Relaxed structures from a DFT study of an adlayer of CO on Si-terminated TaSi2(10-12)

They can include metastable forms and reference structures, such as a clean host or a free molecule. Learned potentials proposed many of the starting structures, and made any amorphous part.

A slab (C27O27Si60Ta27), relaxed in rev-vdW-DF2 with the first 45 atoms held:
141
Lattice="14.3049 0 0 -4.6427 10.6756 0 0 0 25" pbc="T T F"
Si 10.787 1.638 6
Si 6.519 2.264 6.038
Si -0.298 5.197 6
Si 9.74 5.822 6.038
Si 2.923 8.755 6
Si -1.344 9.381 6.038
Si 13.721 0.529 6.488
Si 2.636 4.087 6.488
Si 5.857 7.646 6.488
Ta 8.317 0.564 6.88
Si 4.068 1.101 6.86
Ta 11.538 4.123 6.88
Si 7.289 4.66 6.86
Ta 0.454 7.681 6.88
Si 10.509 8.218 6.86
Ta 0.257 3.004 7.31
Ta 3.478 6.563 7.31
Ta 6.698 10.121 7.31
Ta 1.67 0.107 7.74
Ta 4.891 3.665 7.74
Ta 8.112 7.224 7.74
Si 9.069 3.049 7.759
Si -2.015 6.607 7.759
Si 1.205 10.166 7.759
Si 12.182 1.921 8.132
Si 1.098 5.48 8.132
Si 4.319 9.038 8.132
Si 6.761 2.045 8.581
Si 2.493 2.671 8.62
Si 9.981 5.604 8.581
Si 5.714 6.229 8.62
Si -1.103 9.162 8.581
Si 8.935 9.788 8.62
Si 9.695 0.936 9.069
Si -1.389 4.494 9.069
Si 1.831 8.053 9.069
Si 0.042 1.508 9.442
Si 3.263 5.067 9.442
Si 6.483 8.625 9.442
Ta 4.291 0.971 9.461
Ta 7.512 4.53 9.461
Ta 10.733 8.088 9.461
Ta 10.536 3.411 9.891
Ta -0.548 6.97 9.891
Ta 2.672 10.528 9.891
Ta 11.936 0.487 10.326
Si 5.036 3.452 10.313
Ta 0.852 4.046 10.326
Si 8.257 7.011 10.314
Ta 4.073 7.604 10.326
Si -2.827 10.569 10.313
Si 8.135 2.317 10.693
Si 11.357 5.875 10.692
Si 0.273 9.434 10.692
Si 2.724 2.425 11.143
Si 12.799 3.004 11.121
Si 5.945 5.983 11.144
Si 1.715 6.563 11.124
Si 9.166 9.54 11.143
Si 4.936 10.122 11.123
Si 5.781 1.331 11.601
Si 9.002 4.889 11.601
Si -2.081 8.45 11.599
Si 10.278 1.816 11.992
Si -0.805 5.375 11.994
Si 2.415 8.935 11.994
Ta 0.239 1.318 12.222
Ta 3.457 4.876 12.224
Ta 6.68 8.436 12.227
Ta 3.407 0.278 12.394
Ta 6.628 3.836 12.395
Ta 9.851 7.394 12.395
Si 12.143 0.273 12.918
Ta 7.947 0.742 12.903
Si 1.056 3.831 12.92
Ta 11.168 4.299 12.901
Si 4.279 7.392 12.919
Ta 0.085 7.858 12.901
Si 4.416 2.62 13.197
Si 7.638 6.178 13.197
Si -3.447 9.735 13.199
C 5.595 0.667 13.48
C 8.815 4.226 13.481
C -2.262 7.786 13.475
C 11.304 1.953 13.736
Si 13.041 2.795 13.683
C 0.22 5.51 13.743
Si 1.956 6.355 13.688
C 3.44 9.073 13.739
Si 5.177 9.914 13.687
C -0.204 0.516 14.094
C 3.013 4.075 14.097
C 6.244 7.637 14.102
Si -2.101 6.142 14.245
C 2.794 0.736 14.343
Si 8.986 2.583 14.253
C 6.017 4.291 14.348
C 9.243 7.855 14.345
Si 1.119 9.7 14.253
O 5.258 1.716 14.435
O 8.48 5.275 14.435
O -2.598 8.832 14.435
O 10.481 1.961 14.886
O -0.61 5.516 14.887
O 2.614 9.078 14.886
C 7.914 0.824 14.952
C 11.134 4.385 14.95
C 0.062 7.933 14.951
O 13.923 0.22 15.253
O 2.837 3.772 15.254
O 6.069 7.335 15.26
O 2.438 0.965 15.43
O 5.663 4.517 15.436
O 8.89 8.091 15.431
C -0.732 2.906 15.514
C 2.556 6.48 15.5
C 5.733 10.036 15.513
C 8.371 3.334 16.023
C -2.716 6.907 16.009
C 0.499 10.451 16.02
O 7.845 0.789 16.136
O 11.063 4.357 16.134
O 0.001 7.892 16.134
O -0.398 2.964 16.602
O 2.986 6.524 16.554
O 6.105 10.103 16.588
O 4.772 0.184 17.007
O 7.997 3.739 17.011
O -3.052 7.309 17.012
O 8.088 6.653 18.095
O -3.355 10.241 18.094
O 3.933 3.031 18.183
C -4.465 10.417 18.246
C 2.802 2.981 18.256
C 7.1 7.187 18.251
C 2.818 9.191 18.322
C 10.695 2.105 18.368
C 0.273 5.673 18.431
O -0.845 5.497 18.518
O 11.719 2.192 18.846
O 3.86 9.214 18.767
